Relaxed structures from a DFT study of an O vacancy holding one H in amorphous InGaZnO4 of low density (5.53 g/cm³)

They can include metastable forms and reference structures, such as a clean host or a free molecule. Learned potentials proposed many of the starting structures, and made any amorphous part.

A periodic cell (Ga24HIn24O95Zn24, charge +1), relaxed in HSE06:
168
Lattice="12.9385 0 0 0 12.9385 0 0 0 12.9385" pbc="T T T"
O 10.402 4.217 0.048
O 4.884 4.748 0.047
O 1.094 8.114 0.321
Ga 7.419 10.94 0.288
Ga 3.09 0.535 0.635
O 9.764 7.222 0.626
O 4.082 9.774 0.635
Ga 9.512 0.188 0.728
O 5.705 2.053 0.769
O 2.213 5.261 0.808
O 1.286 0.071 0.922
Zn 0.655 1.85 0.944
O 7.158 5.519 0.949
O 2.748 2.354 1.23
H 6.499 6.187 1.231
O 11.269 0.056 1.342
O 12.813 3.511 1.308
In 12.863 11.457 1.389
Zn 10.849 8.348 1.543
O 7.858 0.169 1.636
Zn 6.015 3.754 1.572
In 4.054 6.188 1.581
O 1.752 10.256 1.703
O 4.289 12.63 1.674
In 10.841 3.591 1.989
O 7.128 10.489 2.047
Ga 0.877 4.851 2.086
In 8.687 6.399 2.233
O 11.93 9.646 2.17
In 1.113 8.28 2.412
In 3.726 10.788 2.441
In 5.878 0.881 2.494
O 0.013 6.414 2.532
O 9.834 1.941 2.658
O 4.548 4.453 2.813
Ga 3.219 3.122 2.908
O 9.175 4.551 2.902
O 2.922 7.332 2.92
O 6.866 2.801 3.232
Zn 7.978 11.944 3.238
Zn 11.007 0.354 3.276
O 10.35 7.265 3.325
O 7.25 7.472 3.323
Ga 6.78 9.277 3.369
O 1.69 3.94 3.503
O 4.246 1.827 3.701
Ga 8.65 2.94 3.704
O 12.577 11.773 3.687
O 11.806 4.263 3.756
O 4.967 9.513 3.818
Ga 11.691 6.093 3.884
Ga 12.114 10.032 4.01
O 6.404 12.719 4.153
Zn 4.082 7.731 4.3
O 0.553 8.869 4.303
O 3.404 11.73 4.288
O 9.607 12.347 4.332
O 8.107 9.908 4.511
O 1.522 1.216 4.62
Ga 3.244 0.576 4.66
In 0.197 2.908 4.707
Zn 9.448 8.341 4.661
In 5.635 3.564 4.758
O 11.758 1.295 4.915
O 10.762 9.752 5.228
Zn 7 6.685 5.288
O 9.016 2.561 5.467
O 7.128 4.792 5.484
Zn 4.474 10.627 5.482
In 0.225 12.697 5.527
O 12.068 6.512 5.61
Ga 9.175 11.015 5.562
O 3.859 3.791 5.737
O 5.196 7.206 5.716
Zn 0.736 7.671 5.795
In 6.291 0.28 6.136
In 10.044 0.864 6.121
O 8.618 7.369 6.056
O 2.508 6.94 6.161
Zn 2.661 5.084 6.308
O 3.955 0.791 6.37
O 6.201 2.332 6.512
O 12.871 3.879 6.53
O 1.609 11.532 6.6
O 8.325 12.58 6.604
O 11.462 11.93 6.802
O 5.569 11.39 6.88
In 8.145 3.747 6.962
Ga 11.764 5.33 6.971
Ga 4.038 7.543 7.098
O 3.843 9.399 7.093
O 0.227 8.797 7.265
O 9.126 10.156 7.273
In 11.412 9.879 7.372
O 0.628 0.946 7.456
In 4.265 2.721 7.484
O 10.141 4.77 7.621
Ga 8.784 8.303 7.566
In 2.545 0.078 7.75
Zn 12.498 2.546 7.85
In 1.855 9.979 7.909
O 10.882 1.444 7.998
O 2.56 4.264 8.071
Zn 8.154 11.538 8.242
O 10.514 8.139 8.256
O 12.771 5.954 8.405
Ga 4.898 10.546 8.437
O 8.155 2.389 8.634
O 4.446 6.709 8.728
O 7.411 8.038 8.7
In 12.269 12.688 8.671
O 7.734 4.957 8.851
O 3.278 11.409 8.944
O 3.325 1.535 8.991
Zn 0.224 7.735 8.997
O 5.26 3.746 9.085
Ga 1.117 4.852 9.05
O 12.666 10.652 9.128
Zn 6.43 6.407 9.151
O 2.067 8.388 9.197
Ga 9.555 5.026 9.364
O 6.528 11.15 9.353
O 0.228 3.316 9.616
In 9.67 1.45 9.733
Ga 6.89 3.186 9.698
Zn 3.735 4.768 9.688
O 4.962 9.226 9.784
O 8.592 12.569 9.853
Ga 3.645 7.952 10.005
O 0.981 0.017 10.102
Ga 10.392 8.193 10.113
O 2.128 5.749 10.316
In 1.675 1.937 10.413
O 10.179 3.496 10.368
In 7.091 9.205 10.357
O 11.065 12.935 10.416
O 6.278 1.425 10.479
O 9.907 6.434 10.511
O 9.275 9.609 10.454
Ga 6.856 12.601 10.473
O 12.181 8.407 10.629
Zn 4.431 1.725 10.711
Zn 2.592 11.893 10.747
Ga 12.934 10.089 10.923
O 3.169 3.239 11.046
O 6.18 6.815 11.132
Zn 9.882 11.402 11.088
O 7.304 3.891 11.403
O 1.783 10.296 11.423
In 12.004 3.661 11.53
Zn 12.558 0.048 11.694
O 3.257 0.493 11.742
O 3.354 7.8 11.821
O 12.532 5.595 11.88
O 0.109 1.938 11.965
Zn 8.994 3.321 12.106
Ga 6.368 5.299 12.07
In 1.449 6.479 12.101
O 6.525 12.222 12.207
O 8.972 1.404 12.29
Zn 10.707 6.132 12.32
O 12.221 11.147 12.255
O 6.872 9.364 12.369
Zn 7.03 1.138 12.739
Zn 3.276 3.709 12.854
In 5.27 8.166 12.933
Ga 2.417 9.387 12.88
O 9.188 11.434 12.893

A periodic cell (Ga24HIn24O95Zn24, charge +1), relaxed in r2SCAN:
168
Lattice="12.9385 0 0 0 12.9385 0 0 0 12.9385" pbc="T T T"
O 10.398 4.289 0.029
O 9.152 11.651 0.031
O 1.085 8.059 0.275
Ga 7.368 11.239 0.431
Ga 3.013 0.452 0.581
O 9.732 7.307 0.567
O 4.107 9.599 0.613
O 1.197 0.029 0.747
O 5.62 2.333 0.727
O 2.061 5.189 0.804
Ga 9.439 0.42 0.875
Zn 0.65 1.852 0.929
O 7.1 5.463 0.972
O 2.749 2.285 1.179
O 11.281 0.082 1.323
O 12.733 3.443 1.35
In 12.818 11.408 1.37
In 3.845 6.005 1.508
Zn 10.278 8.768 1.648
O 4.273 12.609 1.593
O 7.694 0.093 1.663
Zn 6.328 3.894 1.728
O 1.804 10.258 1.664
In 10.752 3.57 1.958
O 6.657 10.607 2.044
Ga 0.788 4.806 2.086
In 8.587 6.396 2.096
O 12.003 9.536 2.1
In 0.989 8.256 2.346
In 5.806 0.896 2.44
In 3.865 10.725 2.422
O 9.719 1.833 2.521
H 9.182 9.566 2.47
O 0.012 6.37 2.624
O 4.54 4.398 2.724
O 3.043 7.424 2.705
O 9.041 4.471 2.815
Ga 3.176 3.076 2.859
O 6.833 2.72 3.241
Zn 11.022 0.276 3.262
O 10.213 7.131 3.324
O 7.211 7.529 3.314
Ga 6.708 9.308 3.331
Zn 7.84 11.938 3.349
O 1.67 3.915 3.484
O 4.224 1.815 3.671
Ga 8.625 2.881 3.685
O 12.542 11.737 3.655
O 11.691 4.209 3.768
Ga 11.581 6.057 3.872
O 4.904 9.461 3.899
Ga 12.072 9.977 3.95
Zn 4.07 7.662 4.243
O 6.302 12.792 4.189
O 0.577 8.884 4.278
O 3.449 11.714 4.258
O 9.566 12.388 4.337
Zn 9.296 8.438 4.425
O 7.909 10.087 4.545
Ga 3.245 0.547 4.641
O 1.516 1.181 4.567
In 0.171 2.887 4.67
In 5.597 3.562 4.743
O 11.74 1.272 4.865
Zn 7.003 6.689 5.202
O 10.696 9.748 5.167
O 9.023 2.558 5.439
O 7.137 4.794 5.398
Zn 4.494 10.645 5.518
In 0.225 12.67 5.499
O 12.055 6.489 5.585
Ga 9.152 11.034 5.558
O 3.787 3.785 5.658
O 5.166 7.077 5.654
Zn 0.701 7.646 5.731
O 8.572 7.485 5.949
In 10.049 0.863 6.118
O 2.504 6.969 6.095
In 6.248 0.309 6.181
Zn 2.642 5.11 6.256
O 3.948 0.816 6.357
O 6.184 2.392 6.517
O 12.867 3.854 6.512
O 1.673 11.524 6.531
O 8.298 12.625 6.622
O 11.462 11.947 6.788
In 8.123 3.769 6.924
Ga 11.74 5.301 6.93
Ga 4.069 7.516 7.046
O 5.541 11.41 6.963
O 0.22 8.799 7.195
O 3.919 9.368 7.163
In 11.406 9.889 7.321
O 9.137 10.202 7.284
O 0.622 0.922 7.424
In 4.216 2.771 7.452
Ga 8.8 8.329 7.49
O 10.098 4.79 7.585
In 2.546 0.071 7.746
Zn 12.526 2.532 7.85
In 1.859 9.978 7.855
O 10.878 1.465 8.004
O 2.587 4.281 8.029
O 10.524 8.124 8.206
Zn 8.176 11.609 8.254
O 12.746 5.921 8.372
Ga 4.917 10.504 8.53
O 8.135 2.468 8.633
O 4.498 6.734 8.7
O 7.459 8.165 8.71
In 12.252 12.708 8.7
O 7.705 5.059 8.852
Zn 0.214 7.702 8.891
O 3.279 11.396 8.95
O 3.298 1.561 8.975
O 5.236 3.776 9.045
Ga 1.129 4.847 8.993
O 2.009 8.385 9.142
O 12.706 10.659 9.089
Zn 6.456 6.546 9.2
Ga 9.545 5.082 9.34
O 6.566 11.11 9.417
O 0.259 3.316 9.601
In 9.647 1.5 9.744
Ga 6.882 3.324 9.683
Zn 3.741 4.693 9.794
Ga 3.521 7.828 9.933
O 8.611 12.592 9.884
O 4.836 9.22 9.991
O 0.992 0.033 10.11
Ga 10.53 8.154 10.073
O 2.168 5.777 10.235
O 10.122 3.547 10.361
In 7.558 9.353 10.371
O 11.094 0.11 10.479
O 6.326 1.485 10.479
In 1.706 1.966 10.485
O 9.921 6.463 10.505
O 9.61 9.697 10.496
Ga 6.89 12.617 10.517
Zn 4.457 1.644 10.584
O 12.302 8.348 10.577
Zn 2.571 11.87 10.726
Ga 0.026 10.057 10.874
O 3.291 3.198 11.122
O 6.353 7.035 11.186
Zn 10.133 11.449 11.335
O 7.182 4.022 11.412
O 1.79 10.282 11.445
In 11.956 3.675 11.507
Zn 12.624 0.066 11.739
O 3.277 0.465 11.694
O 12.51 5.613 11.8
O 3.351 7.699 11.786
O 0.117 1.984 11.962
Zn 8.903 3.521 12.114
In 1.461 6.386 12.085
In 5.233 8.694 12.098
Ga 6.42 5.525 12.209
O 12.142 11.115 12.169
O 6.415 12.413 12.245
O 7.037 9.658 12.309
O 8.862 1.597 12.411
Zn 10.779 6.247 12.391
Zn 6.9 1.394 12.586
O 4.674 5.164 12.761
Zn 3.978 3.322 12.899
Ga 2.369 9.365 12.932

A periodic cell (Ga24HIn24O95Zn24, charge +1), relaxed in HSE06:
168
Lattice="12.9385 0 0 0 12.9385 0 0 0 12.9385" pbc="T T T"
O 10.399 4.274 0.027
O 9.154 11.659 0.033
O 1.112 8.034 0.285
Ga 7.381 11.226 0.397
Ga 3.011 0.437 0.58
O 9.723 7.284 0.591
O 4.111 9.604 0.601
O 5.612 2.319 0.742
O 1.195 0.023 0.755
O 2.043 5.179 0.813
Ga 9.433 0.425 0.883
Zn 0.672 1.864 0.91
O 7.109 5.44 0.982
O 2.749 2.268 1.186
O 11.267 0.06 1.334
O 12.721 3.433 1.352
In 12.813 11.411 1.363
In 3.816 5.972 1.534
O 4.267 12.594 1.597
O 7.676 0.134 1.651
Zn 6.302 3.887 1.742
Zn 10.315 8.714 1.678
O 1.799 10.242 1.652
In 10.746 3.565 1.955
O 6.783 10.595 2.03
Ga 0.772 4.786 2.096
In 8.582 6.377 2.111
O 12.015 9.545 2.097
In 0.999 8.245 2.343
In 3.81 10.725 2.414
In 5.789 0.896 2.45
O 9.724 1.836 2.524
O 0.033 6.363 2.639
H 9.231 9.471 2.603
O 4.521 4.383 2.739
O 3.06 7.423 2.697
O 9.046 4.458 2.818
Ga 3.172 3.058 2.867
Zn 11.024 0.26 3.268
O 6.824 2.724 3.265
O 10.219 7.081 3.334
O 7.206 7.522 3.307
Ga 6.741 9.309 3.319
Zn 7.832 11.941 3.328
O 1.658 3.882 3.481
O 4.206 1.797 3.679
Ga 8.624 2.872 3.682
O 11.712 4.199 3.747
O 12.554 11.734 3.662
O 4.925 9.495 3.846
Ga 11.599 6.04 3.878
Ga 12.087 9.978 3.946
Zn 4.119 7.699 4.207
O 6.295 12.795 4.18
O 0.579 8.871 4.262
O 3.435 11.711 4.253
O 9.558 12.385 4.331
Zn 9.318 8.443 4.405
O 1.501 1.177 4.595
O 7.879 10.103 4.571
Ga 3.227 0.539 4.653
In 0.159 2.877 4.677
In 5.611 3.55 4.773
O 11.734 1.265 4.87
Zn 7.011 6.694 5.213
O 10.71 9.757 5.163
O 9.017 2.565 5.44
O 7.119 4.797 5.446
Zn 4.52 10.656 5.492
Ga 9.15 11.032 5.544
In 0.211 12.669 5.508
O 12.073 6.467 5.587
O 5.172 7.121 5.646
O 3.816 3.791 5.686
Zn 0.706 7.646 5.731
O 8.572 7.519 5.942
In 10.041 0.869 6.105
O 2.505 6.963 6.123
In 6.252 0.307 6.164
Zn 2.662 5.109 6.286
O 3.93 0.814 6.362
O 6.176 2.365 6.523
O 12.841 3.838 6.508
O 1.655 11.534 6.539
O 8.297 12.644 6.603
O 11.466 11.947 6.79
In 8.14 3.777 6.932
Ga 11.744 5.297 6.938
Ga 4.07 7.535 7.035
O 5.542 11.427 6.952
O 3.919 9.387 7.148
O 0.223 8.818 7.185
In 11.412 9.9 7.31
O 9.142 10.222 7.275
O 0.612 0.911 7.442
In 4.223 2.756 7.46
Ga 8.801 8.356 7.481
O 10.098 4.802 7.595
In 2.534 0.076 7.741
In 1.87 9.979 7.83
Zn 12.525 2.525 7.856
O 10.869 1.459 7.985
O 2.577 4.27 8.045
O 10.521 8.158 8.201
Zn 8.181 11.637 8.233
O 12.76 5.928 8.364
Ga 4.911 10.525 8.514
O 8.138 2.5 8.64
O 4.501 6.766 8.689
O 7.485 8.18 8.726
In 12.247 12.703 8.697
O 7.703 5.072 8.861
Zn 0.217 7.718 8.882
O 3.271 11.404 8.933
O 3.285 1.558 8.97
O 5.229 3.767 9.044
Ga 1.125 4.851 9.006
O 2.016 8.402 9.124
O 12.692 10.669 9.088
Zn 6.461 6.571 9.22
Ga 9.535 5.084 9.347
O 6.566 11.141 9.399
O 0.258 3.318 9.604
In 9.654 1.512 9.713
Ga 6.875 3.336 9.69
Zn 3.725 4.67 9.797
Ga 3.528 7.856 9.915
O 8.607 12.627 9.858
O 4.845 9.243 9.976
O 0.986 0.044 10.114
Ga 10.522 8.17 10.063
O 2.16 5.768 10.25
In 7.557 9.408 10.344
O 10.129 3.545 10.358
O 11.089 0.122 10.46
O 6.316 1.494 10.481
In 1.698 1.968 10.474
O 9.931 6.474 10.493
O 9.603 9.708 10.497
Ga 6.898 12.647 10.499
Zn 4.444 1.625 10.58
O 12.291 8.363 10.563
Zn 2.559 11.866 10.716
Ga 0.023 10.065 10.864
O 3.28 3.178 11.128
O 6.312 7.019 11.207
Zn 10.151 11.451 11.346
O 7.182 4.038 11.411
O 1.778 10.281 11.45
In 11.952 3.677 11.51
Zn 12.618 0.078 11.723
O 3.279 0.446 11.7
O 12.509 5.604 11.811
O 3.346 7.725 11.762
O 0.119 1.997 11.952
Zn 8.899 3.506 12.11
In 1.457 6.367 12.092
In 5.229 8.701 12.081
Ga 6.41 5.519 12.232
O 12.144 11.124 12.16
O 6.431 12.399 12.221
O 7.028 9.655 12.274
O 8.859 1.598 12.43
Zn 10.754 6.231 12.38
Zn 6.905 1.36 12.625
O 4.673 5.154 12.804
Zn 3.974 3.309 12.903
Ga 2.379 9.345 12.914
